Relaxed surfaces of ZrO2 (Pbcn)

Miller indices refer to the conventional cell with roughly a = 4.9 Å, b = 5.9 Å, c = 5.3 Å. A slab's termination, or an adsorbate's site, needn't be the most stable one. Unless it was free, the lattice is the bulk crystal's, which may come from another functional.

A (111) slab with F added as an adsorbate (1 F, 24 O and 12 Zr atoms, net moment 1 μB), relaxed in r2SCAN with the first 22 atoms held:
37
Lattice="7.2305 0 0 3.4475 6.764 0 0 0 23.5511" pbc="T T F"
O 3.761 6.357 6.337
O 8.168 6.158 6.615
O 5.903 4.093 6.654
O 2.586 3.63 7.118
Zr 6.14 0.62 7.339
Zr 7.761 4.338 7.297
O 7.707 2.116 7.46
Zr 4.274 4.848 7.476
Zr 2.418 1.593 7.789
O 4.472 1.764 8.158
O 5.708 6.392 8.364
O 10.041 6.146 8.813
O 7.585 4.429 9.309
O 4.699 4.241 9.544
O 2.353 2.14 9.724
Zr 4.465 2.368 10.222
Zr 6.109 5.699 10.239
O 6.42 1.754 10.384
O 4.258 0.174 10.667
Zr 8.017 2.993 10.813
Zr 9.66 6.324 10.829
O 4.542 6.552 11.327
O 9.411 4.457 11.529
O 6.54 4.257 11.764
O 3.993 2.48 12.218
O 1.194 2.318 12.727
O 6.154 0.213 12.879
Zr 0.94 0.374 13.45
Zr 2.617 3.859 13.533
Zr 4.501 1.189 13.62
Zr 6.337 4.428 13.743
O 6.395 6.585 13.667
O 4.277 5.034 13.801
O 8.22 4.604 14.361
O 5.668 2.64 14.485
O 3.353 2.414 14.819
F 0.546 0.832 15.279

A (111) slab with F added as an adsorbate (1 F, 24 O and 12 Zr atoms, net moment 1 μB), relaxed in r2SCAN with the first 22 atoms held:
37
Lattice="7.2305 0 0 3.4475 6.764 0 0 0 23.5511" pbc="T T F"
O 3.761 6.357 6.337
O 8.168 6.158 6.615
O 5.903 4.093 6.654
O 2.586 3.63 7.118
Zr 6.14 0.62 7.339
Zr 7.761 4.338 7.297
O 7.707 2.116 7.46
Zr 4.274 4.848 7.476
Zr 2.418 1.593 7.789
O 4.472 1.764 8.158
O 5.708 6.392 8.364
O 10.041 6.146 8.813
O 7.585 4.429 9.309
O 4.699 4.241 9.544
O 2.353 2.14 9.724
Zr 4.465 2.368 10.222
Zr 6.109 5.699 10.239
O 6.42 1.754 10.384
O 4.258 0.174 10.667
Zr 8.017 2.993 10.813
Zr 9.66 6.324 10.829
O 4.542 6.552 11.327
O 2.255 4.416 11.488
O 6.606 4.317 11.762
O 4.213 2.464 12.346
O 1.203 2.311 12.72
O 6.12 0.26 12.752
Zr 0.895 0.383 13.381
Zr 2.73 3.805 13.531
Zr 6.488 4.655 13.706
O 6.443 6.714 13.745
O 4.361 5.086 13.779
Zr 4.624 1.292 13.942
O 8.342 4.682 14.316
F 5.887 2.981 14.669
O 6.555 0.582 14.812
O 3.275 2.432 14.83

A (111) slab (24 O and 12 Zr atoms), relaxed in HSE06+D4 with the first 22 atoms held:
36
Lattice="7.2305 0 0 3.4475 6.764 0 0 0 23.5511" pbc="T T F"
O 3.761 6.357 6.337
O 8.168 6.158 6.615
O 5.903 4.093 6.654
O 2.586 3.63 7.118
Zr 6.14 0.62 7.339
Zr 7.761 4.338 7.297
O 7.707 2.116 7.46
Zr 4.274 4.848 7.476
Zr 2.418 1.593 7.789
O 4.472 1.764 8.158
O 5.708 6.392 8.364
O 10.041 6.146 8.813
O 7.585 4.429 9.309
O 4.699 4.241 9.544
O 2.353 2.14 9.724
Zr 4.465 2.368 10.222
Zr 6.109 5.699 10.239
O 6.42 1.754 10.384
O 4.258 0.174 10.667
Zr 8.017 2.993 10.813
Zr 9.66 6.324 10.829
O 4.542 6.552 11.327
O 9.414 4.46 11.5
O 6.548 4.27 11.73
O 4.073 2.553 12.214
O 1.206 2.291 12.661
O 6.209 0.184 12.874
Zr 1.028 0.333 13.237
Zr 2.621 3.844 13.544
O 6.413 6.589 13.586
Zr 4.536 1.327 13.68
Zr 6.362 4.378 13.73
O 4.302 5.07 13.888
O 8.221 4.59 14.35
O 5.944 2.561 14.382
O 3.151 2.351 14.679

A (111) slab with F added as an adsorbate (1 F, 24 O and 12 Zr atoms, net moment 1 μB), relaxed in HSE06+D4 with the first 22 atoms held:
37
Lattice="7.2305 0 0 3.4475 6.764 0 0 0 23.5511" pbc="T T F"
O 3.761 6.357 6.337
O 8.168 6.158 6.615
O 5.903 4.093 6.654
O 2.586 3.63 7.118
Zr 6.14 0.62 7.339
Zr 7.761 4.338 7.297
O 7.707 2.116 7.46
Zr 4.274 4.848 7.476
Zr 2.418 1.593 7.789
O 4.472 1.764 8.158
O 5.708 6.392 8.364
O 10.041 6.146 8.813
O 7.585 4.429 9.309
O 4.699 4.241 9.544
O 2.353 2.14 9.724
Zr 4.465 2.368 10.222
Zr 6.109 5.699 10.239
O 6.42 1.754 10.384
O 4.258 0.174 10.667
Zr 8.017 2.993 10.813
Zr 9.66 6.324 10.829
O 4.542 6.552 11.327
O 9.401 4.464 11.518
O 6.548 4.262 11.753
O 3.983 2.486 12.193
O 1.225 2.306 12.695
O 6.157 0.227 12.854
Zr 0.945 0.371 13.414
Zr 2.62 3.859 13.494
Zr 4.508 1.198 13.579
O 6.4 6.595 13.645
Zr 6.333 4.447 13.717
O 4.273 5.043 13.751
O 8.22 4.585 14.305
O 5.647 2.662 14.414
O 3.389 2.429 14.79
F 0.546 0.824 15.239
